Relaxed point defects in MgS (Fm-3m)

Each is one defect in a periodic cell, named by the atoms that it adds and removes. Nearby atoms may have rearranged, and its site needn't be the most stable one. Unless it was free, the lattice is the bulk crystal's, which may come from another functional.

Sn in place of one S atom (Mg27S26Sn, charge -2), loosely relaxed in r2SCAN:
54
Lattice="-7.8046 0 7.8046 0 7.8046 7.8046 -7.8046 7.8046 0" pbc="T T T"
Mg -5.201 2.605 2.6
S -2.596 2.604 2.601
Mg -7.824 5.227 2.602
S -5.201 5.21 2.602
S -7.86 7.748 2.602
Mg -10.382 7.786 2.599
Mg -7.805 10.409 2.609
Mg -7.83 2.604 5.232
S -5.198 2.604 5.203
S -7.807 5.205 5.208
Mg -5.203 5.229 5.226
S -2.599 5.214 5.202
Mg -13.008 7.785 5.225
S -10.403 7.799 5.204
Mg -7.786 7.82 5.185
Mg -10.386 10.408 5.219
Mg -5.206 10.408 5.204
S -5.205 7.752 5.259
S -7.862 10.409 5.265
S -5.197 5.261 7.747
S -13.003 7.749 7.746
S -10.343 10.408 7.742
Mg -10.375 2.605 7.776
S -7.856 2.603 7.752
Mg -5.197 2.604 7.799
Mg -13.003 5.227 7.782
S -10.398 5.205 7.799
Mg -7.778 5.178 7.827
Mg -15.584 7.834 7.826
Mg -10.422 7.82 7.821
S -7.804 7.8 7.802
Mg -5.2 7.783 7.78
S -2.595 7.808 7.798
Mg -7.82 10.41 7.787
S -5.202 10.409 7.799
Mg -10.421 12.996 7.821
S -7.803 13.018 7.801
Mg -10.382 5.229 10.403
Mg -5.203 5.209 10.407
S -7.86 5.263 10.408
Mg -13.007 7.803 10.403
S -10.346 7.75 10.402
Mg -7.825 7.784 10.406
S -5.199 7.804 10.406
Sn -13.001 10.408 10.407
Mg -10.399 10.41 10.402
S -7.806 10.408 10.405
S -10.345 13.07 10.404
Mg -10.429 7.835 12.982
S -7.808 7.808 13.011
Mg -15.591 12.998 12.991
Mg -10.427 12.983 12.984
S -10.35 10.409 13.06
S -13.008 13.068 13.065

Sn in place of one S atom (Mg27S26Sn, charge +2), loosely relaxed in r2SCAN:
54
Lattice="-7.8046 0 7.8046 0 7.8046 7.8046 -7.8046 7.8046 0" pbc="T T T"
Mg -5.212 5.197 0.041
Mg -7.799 7.799 0.003
Mg -2.543 2.594 0.057
Mg -0.184 2.685 2.549
Mg -2.608 0.045 2.618
S -2.626 2.626 2.62
Mg -5.169 2.651 2.638
Mg -7.766 5.197 2.591
S -5.185 5.176 2.62
Mg -2.622 5.223 2.601
Mg -5.165 7.635 2.642
S -7.769 7.828 2.601
S -7.711 10.386 5.13
Mg -5.186 0.047 5.197
S -5.182 2.626 5.182
S -7.832 5.209 5.154
Mg -5.201 5.22 5.184
S -2.583 5.158 5.219
Mg -0.017 5.18 5.175
S -10.431 7.782 5.178
Mg -7.802 7.793 5.199
S -5.171 7.784 5.2
Mg -10.384 10.384 5.223
Mg -7.746 2.594 5.261
Mg -2.55 7.745 5.254
Mg -5.024 10.233 5.544
Mg -5.251 2.685 7.63
Mg -7.865 5.235 7.741
S -5.253 5.281 7.702
S -7.763 2.619 7.846
S -10.455 5.209 7.776
Mg -2.626 5.18 7.786
S -13.006 7.827 7.838
Mg -10.41 7.794 7.805
S -7.817 7.85 7.791
Mg -5.199 7.834 7.777
Mg -7.793 10.413 7.814
S -7.792 12.981 7.814
S -2.586 7.766 7.866
S -10.473 10.386 7.89
S -5.178 10.419 7.899
Mg -5.466 5.64 10.139
S -7.908 5.285 10.351
S -10.414 7.792 10.437
Mg -7.833 7.838 10.409
S -5.2 7.941 10.408
S -7.713 10.419 10.431
S -10.622 12.809 10.392
Mg -10.072 10.245 10.574
Sn -12.765 10.909 10.679
S -13.022 12.808 12.786
S -7.743 7.766 13.02
Mg -10.402 12.964 13.01
S -10.264 10.347 13.147

Sn in place of one S atom (Mg27S26Sn, charge +4), loosely relaxed in r2SCAN:
54
Lattice="-7.8046 0 7.8046 0 7.8046 7.8046 -7.8046 7.8046 0" pbc="T T T"
Mg -2.595 2.597 0.111
Mg -5.201 5.207 0.102
Mg -2.598 0.094 2.599
S -2.615 2.636 2.642
Mg -0.2 2.585 2.584
Mg -7.703 5.208 2.602
S -5.162 5.184 2.642
Mg -5.216 7.598 2.589
S -7.786 7.823 2.6
Mg -5.125 2.682 2.677
Mg -5.205 0.095 5.207
Mg -7.693 2.597 5.21
S -5.162 2.637 5.187
S -7.839 5.164 5.171
Mg -5.213 5.208 5.213
S -2.611 5.189 5.193
Mg -0.072 5.199 5.204
Mg -10.362 5.256 5.247
Mg -2.616 7.726 5.189
S -10.438 7.785 5.172
Mg -7.848 7.76 5.211
S -5.233 7.799 5.172
Mg -10.393 10.397 5.215
S -7.789 10.386 5.174
Mg -5.413 10.177 5.721
Mg -5.221 2.584 7.602
Mg -2.6 5.199 7.732
S -7.799 2.59 7.811
S -10.438 5.165 7.769
Mg -7.846 5.201 7.762
S -5.226 5.162 7.812
S -13.008 7.822 7.822
Mg -10.398 7.761 7.76
S -7.789 7.814 7.82
Mg -5.195 7.81 7.803
S -2.618 7.809 7.803
Mg -0.013 7.783 7.791
S -10.437 10.386 7.819
Mg -7.794 10.412 7.815
S -7.79 12.99 7.818
S -5.168 10.433 7.974
Mg -5.437 5.738 10.174
Mg -9.888 10.175 10.196
Mg -10.397 5.207 10.396
S -7.798 5.162 10.382
S -10.439 7.799 10.376
Mg -7.805 7.811 10.413
S -5.179 7.985 10.43
S -7.633 10.434 10.442
S -10.577 12.861 10.373
Sn -12.327 11.118 11.083
S -10.605 10.37 12.808
S -13.04 12.86 12.834
S -7.805 7.808 12.99

Sn in place of one S atom (Mg27S26Sn, charge +3, atomic moments summing to 0.5 μB), loosely relaxed in r2SCAN:
54
Lattice="-7.8046 0 7.8046 0 7.8046 7.8046 -7.8046 7.8046 0" pbc="T T T"
Mg -2.558 2.592 0.033
Mg -5.202 5.197 0.079
Mg -2.608 0.083 2.61
S -2.628 2.632 2.616
Mg -0.222 2.611 2.579
Mg -7.726 5.197 2.602
S -5.173 5.19 2.631
Mg -5.193 7.62 2.612
S -7.784 7.817 2.603
Mg -5.151 2.683 2.654
Mg -5.194 0.084 5.197
Mg -7.772 2.592 5.245
S -5.189 2.632 5.175
Mg -10.386 5.178 5.222
S -7.831 5.191 5.163
Mg -5.204 5.212 5.196
S -2.591 5.178 5.21
Mg -0.036 5.184 5.198
S -10.437 7.778 5.171
Mg -7.822 7.774 5.212
S -5.194 7.798 5.185
Mg -2.568 7.754 5.236
Mg -10.396 10.392 5.212
S -7.74 10.379 5.157
Mg -5.169 10.228 5.626
Mg -5.223 2.613 7.585
S -5.238 5.226 7.75
S -10.445 5.192 7.778
Mg -7.856 5.21 7.752
Mg -2.606 5.184 7.766
S -13.005 7.816 7.824
Mg -10.397 7.775 7.785
S -7.798 7.825 7.811
Mg -5.193 7.838 7.783
Mg -7.786 10.402 7.823
S -7.786 12.975 7.823
Mg -7.808 15.582 7.799
S -7.752 2.592 7.856
S -2.6 7.774 7.853
S -10.451 10.38 7.865
S -5.174 10.43 7.939
Mg -5.454 5.751 10.145
Mg -10.412 5.212 10.403
S -7.853 5.225 10.369
S -10.426 7.802 10.414
Mg -7.825 7.84 10.416
S -5.188 7.994 10.421
Mg -9.989 10.236 10.434
S -7.673 10.43 10.434
S -10.635 12.79 10.389
Sn -12.664 11.056 10.77
S -13.024 12.792 12.78
S -7.756 7.774 13.008
S -10.37 10.35 13.044

Sn in place of one S atom (Mg64S63Sn, atomic moments summing to 1.1 μB), relaxed in r2SCAN:
128
Lattice="-10.4061 0 10.4061 0 10.4061 10.4061 -10.4061 10.4061 0" pbc="T T T"
Mg -0.157 2.628 2.508
S -2.641 2.604 2.595
S -5.205 5.196 2.603
S -7.801 7.73 2.605
Mg -5.181 7.787 2.606
Mg -7.78 10.192 2.627
S -10.407 10.389 2.594
Mg -7.796 2.601 5.194
S -5.199 2.6 5.207
Mg -10.409 5.214 5.202
S -7.803 5.196 5.202
Mg -5.195 5.198 5.212
S -2.596 5.198 5.203
Mg -13.003 7.809 5.208
S -10.404 7.81 5.198
Mg -7.8 7.787 5.226
S -5.196 7.791 5.21
Mg -2.595 7.798 5.209
Mg -15.603 10.407 5.21
S -13.003 10.41 5.201
Mg -10.392 10.422 5.191
S -7.791 10.359 5.234
Mg -5.194 10.398 5.213
Mg -12.996 13.007 5.21
S -10.4 13.008 5.195
Mg -7.711 12.981 5.357
S -7.812 2.604 7.767
Mg -13.01 5.211 7.802
S -10.412 5.215 7.794
Mg -7.808 5.222 7.797
S -5.203 5.198 7.81
Mg -2.601 5.204 7.805
Mg -15.604 7.809 7.809
S -13.009 7.812 7.804
Mg -10.412 7.811 7.799
S -7.805 7.805 7.805
Mg -5.198 7.799 7.811
S -2.601 7.798 7.806
Mg -0.005 7.8 7.8
S -15.612 10.41 7.81
Mg -13.008 10.405 7.804
S -10.406 10.411 7.799
Mg -7.802 10.387 7.812
S -5.198 10.395 7.815
Mg -2.599 10.399 7.807
Mg -15.603 13.007 7.817
S -13.008 13.008 7.805
Mg -10.413 13.008 7.792
S -7.798 13.005 7.842
Mg -5.175 13.006 7.832
S -10.404 15.605 7.799
S -10.49 2.608 10.323
Mg -7.898 2.628 10.252
Mg -10.406 0.003 10.406
Mg -15.611 5.214 10.403
S -13.018 5.215 10.401
Mg -10.416 5.212 10.396
S -7.819 5.25 10.376
S -15.614 7.81 10.409
Mg -13.014 7.811 10.4
S -10.414 7.819 10.399
Mg -7.81 7.823 10.383
S -5.205 7.799 10.411
Mg -2.606 7.801 10.401
S -18.218 10.389 10.405
Mg -15.622 10.422 10.42
S -13.014 10.411 10.406
Mg -10.415 10.411 10.398
S -7.806 10.413 10.408
Mg -5.201 10.396 10.407
S -2.605 10.398 10.407
S -15.616 13.008 10.414
Mg -13.02 13.008 10.399
S -10.41 13.01 10.402
Mg -7.813 13.009 10.415
S -5.213 13.008 10.415
Mg -15.624 15.594 10.419
S -13.013 15.605 10.409
Mg -10.413 15.609 10.399
S -7.806 15.605 10.404
S -10.41 18.205 10.403
Mg -13.016 5.222 13.005
S -10.436 5.249 12.993
Mg -7.83 5.418 12.982
S -13.008 7.805 13.008
Mg -10.429 7.823 13.003
S -7.808 7.879 13.004
S -15.58 10.361 13.022
Mg -13 10.388 13.01
S -10.405 10.413 13.006
Mg -7.803 10.434 13.01
S -5.201 10.411 13.009
Sn -18.211 13.008 13.008
S -12.969 13.005 13.014
Mg -10.396 13.009 12.999
S -7.805 13.008 13.008
Mg -5.213 13.007 13.016
S -15.608 15.627 13.015
Mg -13.01 15.621 13.009
S -10.408 15.605 13.006
Mg -7.807 15.581 13.006
Mg -15.595 18.217 13.012
S -13.008 18.211 13.008
Mg -10.42 18.204 13.004
Mg -13.006 20.801 13.007
Mg -15.453 12.982 13.101
S -10.401 7.799 15.607
S -12.997 10.395 15.615
Mg -10.405 10.396 15.612
S -7.803 10.411 15.612
Mg -12.98 13.006 15.638
S -10.397 13.008 15.6
Mg -20.799 15.594 15.595
S -18.203 15.627 15.611
Mg -15.609 15.606 15.61
S -13.005 15.618 15.609
Mg -18.207 18.217 15.623
S -15.606 18.216 15.613
S -15.526 13.001 15.692
S -10.406 10.398 18.207
S -13.008 13.008 18.211
Mg -10.435 13.01 18.183
Mg -18.21 15.621 18.208
S -15.61 15.618 18.214
S -18.211 18.211 18.211
Mg -18.212 20.801 18.214
Mg -13.036 13.01 20.784
Mg -18.215 18.205 20.798

Sn in place of one S atom (Mg64S63Sn, charge -1, atomic moments summing to 0.5 μB), relaxed in r2SCAN:
128
Lattice="-10.4061 0 10.4061 0 10.4061 10.4061 -10.4061 10.4061 0" pbc="T T T"
Mg -10.399 10.407 0.006
Mg -0.116 2.597 2.5
S -2.635 2.601 2.592
Mg -7.804 5.203 2.602
S -5.205 5.205 2.603
S -7.805 7.785 2.602
Mg -7.809 10.321 2.605
S -10.477 10.351 2.592
S -5.201 2.602 5.205
Mg -10.41 5.215 5.207
S -7.803 5.205 5.2
Mg -5.193 5.204 5.213
S -2.599 5.199 5.207
Mg -13.002 7.808 5.204
S -10.406 7.806 5.204
Mg -7.799 7.809 5.221
S -5.193 7.793 5.213
Mg -2.596 7.801 5.204
Mg -15.599 10.406 5.213
S -13.006 10.41 5.207
Mg -10.38 10.424 5.178
Mg -5.21 10.407 5.196
Mg -12.989 13.008 5.206
S -10.402 13.007 5.198
S -7.795 10.35 5.273
Mg -7.702 13.004 5.317
S -7.814 2.602 7.772
Mg -13.007 5.207 7.805
S -10.413 5.211 7.795
Mg -7.806 5.223 7.801
S -5.198 5.2 7.806
Mg -2.601 5.203 7.804
Mg -15.608 7.809 7.81
S -13.008 7.81 7.805
Mg -10.407 7.808 7.8
S -7.804 7.805 7.805
Mg -5.202 7.801 7.809
S -2.601 7.799 7.804
Mg -0.001 7.801 7.799
S -15.605 10.41 7.807
Mg -13.008 10.406 7.805
S -10.41 10.41 7.803
Mg -7.803 10.386 7.809
S -5.195 10.398 7.814
Mg -2.601 10.403 7.805
Mg -15.607 13.008 7.824
S -13.007 13.008 7.805
Mg -10.408 13.007 7.786
S -7.794 13.007 7.838
S -10.409 15.605 7.802
S -10.502 2.601 10.311
Mg -7.906 2.605 10.292
S -7.814 5.259 10.336
S -18.221 10.354 10.339
Mg -15.605 5.216 10.403
S -13.017 5.211 10.399
Mg -10.399 5.202 10.413
S -15.608 7.807 10.406
Mg -13.012 7.808 10.405
S -10.415 7.816 10.397
Mg -7.809 7.801 10.389
S -5.202 7.803 10.406
Mg -2.606 7.801 10.405
Mg -15.636 10.425 10.433
S -13.01 10.41 10.403
Mg -10.416 10.405 10.397
S -7.806 10.405 10.409
Mg -5.199 10.394 10.402
S -2.611 10.398 10.399
S -15.613 13.009 10.411
Mg -13.026 13.008 10.404
S -10.407 13.008 10.405
Mg -7.809 13.008 10.414
S -5.209 13.008 10.412
Mg -15.635 15.592 10.432
S -13.009 15.606 10.402
Mg -10.415 15.61 10.396
S -7.806 15.611 10.409
S -10.415 18.199 10.396
Mg -13.01 5.222 13.006
S -10.472 5.254 12.997
Mg -7.8 5.288 13.004
Mg -15.592 7.811 13.013
S -13.007 7.805 13.008
Mg -10.422 7.799 13.003
S -7.804 7.824 13.007
S -15.542 10.356 13.018
Mg -13.004 10.387 13.01
S -10.403 10.405 13.006
Mg -7.805 10.407 13.008
S -5.206 10.405 13.009
Sn -18.21 13.008 13.008
S -12.973 13.008 13.018
Mg -10.397 13.008 13.003
S -7.804 13.008 13.008
Mg -5.211 13.008 13.013
Mg -13.002 15.629 13.009
S -10.403 15.611 13.006
S -15.538 15.665 13.018
Mg -15.592 18.207 13.013
S -13.007 18.211 13.008
Mg -10.423 18.214 13.003
Mg -13.013 20.792 13.006
Mg -15.492 13.012 13.109
S -10.406 7.802 15.609
S -12.998 10.398 15.616
Mg -10.41 10.393 15.613
S -7.803 10.405 15.607
Mg -12.982 13.008 15.638
S -10.399 13.008 15.603
Mg -7.799 13.008 15.601
Mg -20.785 15.591 15.583
Mg -15.615 15.608 15.603
S -12.997 15.618 15.616
Mg -18.205 18.206 15.626
S -15.599 18.223 15.619
S -15.513 13.008 15.704
S -18.2 15.662 15.676
S -10.413 10.398 18.201
Mg -15.581 13.008 18.235
S -13.007 13.008 18.211
Mg -10.434 13.008 18.186
Mg -18.208 15.628 18.214
S -15.602 15.618 18.221
S -18.211 18.211 18.211
Mg -18.212 20.793 18.208
Mg -13.032 13.008 20.784
Mg -18.215 18.216 20.795

Sn in place of one S atom (Mg64S63Sn, charge +1, atomic moments summing to 1.6 μB), relaxed in r2SCAN:
128
Lattice="-10.4061 0 10.4061 0 10.4061 10.4061 -10.4061 10.4061 0" pbc="T T T"
Mg -5.202 5.203 -0.001
S -2.676 2.602 2.6
Mg -0.254 2.602 2.601
S -5.207 5.199 2.601
Mg -2.62 5.223 2.601
S -7.804 7.73 2.602
Mg -5.183 7.786 2.601
Mg -7.804 10.152 2.601
S -10.407 10.405 2.602
Mg -5.203 -0.001 5.203
S -5.207 2.601 5.199
Mg -2.621 2.602 5.221
Mg -10.407 5.203 5.204
S -7.805 5.199 5.199
Mg -5.203 5.204 5.203
S -2.602 5.201 5.201
Mg -0.003 5.207 5.207
Mg -13.008 7.805 5.208
S -10.404 7.804 5.201
Mg -7.805 7.786 5.223
S -5.206 7.805 5.2
Mg -2.602 7.805 5.208
S -13.008 10.409 5.2
Mg -10.409 10.402 5.206
S -7.805 10.405 5.204
Mg -5.2 10.403 5.206
S -10.408 13.008 5.206
Mg -7.804 13.008 5.457
S -7.806 2.602 7.729
Mg -5.185 2.602 7.785
Mg -13.007 5.207 7.805
S -10.403 5.2 7.805
Mg -7.805 5.223 7.786
S -5.205 5.201 7.804
Mg -2.601 5.209 7.805
Mg -15.604 7.805 7.804
S -13.007 7.804 7.805
Mg -10.411 7.804 7.805
S -7.805 7.805 7.805
Mg -5.198 7.805 7.804
S -2.601 7.805 7.805
Mg -0.005 7.805 7.805
S -15.612 10.408 7.804
Mg -13.008 10.4 7.804
S -10.403 10.408 7.805
Mg -7.804 10.386 7.823
S -5.206 10.409 7.804
Mg -2.602 10.402 7.804
S -13.008 13.008 7.805
Mg -10.424 13.008 7.824
S -10.404 15.607 7.805
Mg -7.804 15.629 7.823
S -7.803 13.007 7.88
Mg -7.805 2.602 10.152
S -10.405 2.601 10.407
S -13.007 5.2 10.409
Mg -10.409 5.206 10.403
S -7.804 5.204 10.405
Mg -5.2 5.207 10.403
S -15.611 7.804 10.408
Mg -13.007 7.804 10.401
S -10.403 7.804 10.409
Mg -7.805 7.823 10.386
S -5.205 7.805 10.408
Mg -2.601 7.805 10.401
S -18.211 10.405 10.405
Mg -15.606 10.402 10.403
S -13.007 10.408 10.408
Mg -10.406 10.405 10.406
S -7.804 10.41 10.41
Mg -5.202 10.406 10.405
S -2.601 10.409 10.408
Mg -0.003 10.404 10.403
S -15.607 13.008 10.403
Mg -12.988 13.008 10.388
S -10.402 13.007 10.41
Mg -7.804 13.008 10.433
S -5.207 13.008 10.41
S -13.007 15.607 10.409
Mg -10.406 15.61 10.406
S -7.804 15.605 10.41
S -10.403 18.211 10.409
Mg -7.805 18.192 10.387
S -10.407 5.204 13.008
Mg -7.805 5.457 13.007
S -13.008 7.805 13.008
Mg -10.426 7.823 13.008
Mg -5.184 7.823 13.007
S -7.805 7.879 13.007
S -15.608 10.405 13.007
Mg -12.989 10.387 13.008
S -10.402 10.41 13.008
Mg -7.805 10.433 13.007
S -5.207 10.41 13.008
Mg -2.62 10.387 13.007
Sn -18.211 13.008 13.008
Mg -15.355 13.008 13.008
S -12.933 13.007 13.009
Mg -10.379 13.008 13.008
S -7.805 13.008 13.008
Mg -5.23 13.008 13.007
S -15.608 15.61 13.007
Mg -12.989 15.628 13.008
S -10.402 15.605 13.008
Mg -7.804 15.582 13.008
S -13.008 18.211 13.008
Mg -10.425 18.192 13.008
S -10.404 7.805 15.607
Mg -7.805 7.823 15.629
S -13.008 10.409 15.607
Mg -10.407 10.406 15.61
S -7.805 10.41 15.605
S -15.61 13.007 15.608
Mg -12.991 13.008 15.63
S -10.402 13.008 15.606
Mg -7.805 13.008 15.582
S -18.211 15.61 15.61
Mg -15.606 15.612 15.612
S -13.008 15.607 15.607
S -15.612 18.211 15.606
S -10.404 10.409 18.211
Mg -7.805 10.387 18.192
Mg -15.588 13.008 18.228
S -13.008 13.008 18.211
Mg -10.427 13.008 18.194
S -15.612 15.606 18.21
S -18.211 18.211 18.211
Mg -13.025 13.008 20.791
